Relaxed point defects in GaTeSc2 (R-3m)

Each is one defect in a periodic cell, named by the atoms that it adds and removes. Nearby atoms may have rearranged, and its site needn't be the most stable one. Unless it was free, the lattice is the bulk crystal's, which may come from another functional.

One Ga vacancy (Ga11Sc24Te12), relaxed in r2SCAN+rVV10:
47
Lattice="-7.7185 2.2281 -7.1299 -1.9296 -7.7985 -7.1299 7.7185 4.4563 28.5196" pbc="T T T"
Sc -5.797 -5.569 -8.781
Sc -7.722 -2.236 -8.781
Ga -3.861 -4.452 -7.13
Ga -5.787 -1.118 -7.13
Sc -5.784 -3.339 -5.486
Te -1.92 -5.584 -3.636
Te -5.796 1.129 -3.636
Te -3.86 -2.228 -3.549
Sc -3.855 -4.496 -1.668
Sc -5.821 -1.09 -1.668
Sc -1.982 -1.144 -1.549
Ga -1.956 -3.4 0.008
Ga -3.922 0.006 0.008
Sc -0.002 -2.253 1.557
Sc -1.952 1.124 1.557
Sc -3.865 -2.231 1.656
Te 0.002 -4.449 3.54
Te -1.91 -1.103 3.485
Te -3.852 2.226 3.54
Sc -1.909 -3.315 5.435
Sc -3.826 0.004 5.435
Sc 0.005 0.003 5.4
Ga -3.822 -2.206 7.126
Ga -0.038 -2.162 7.13
Ga -1.891 1.047 7.13
Ga 1.892 1.092 7.134
Sc 1.896 -1.118 8.825
Sc -0.02 2.201 8.825
Sc -1.935 -1.117 8.86
Te 1.923 -3.34 10.72
Te -1.931 3.335 10.72
Te -0.02 -0.011 10.775
Sc 1.935 1.117 12.604
Sc 0.022 -2.239 12.703
Sc -1.928 1.139 12.703
Ga 1.992 -1.12 14.252
Ga 3.859 2.228 14.26
Ga 0.026 2.286 14.252
Sc 0.053 0.03 15.808
Sc 3.891 -0.024 15.928
Sc 1.925 3.382 15.928
Te 1.93 1.114 17.809
Te 3.866 -2.244 17.896
Te -0.01 4.47 17.896
Sc 3.854 2.225 19.746
Sc 5.792 1.122 23.041
Sc 3.867 4.455 23.041
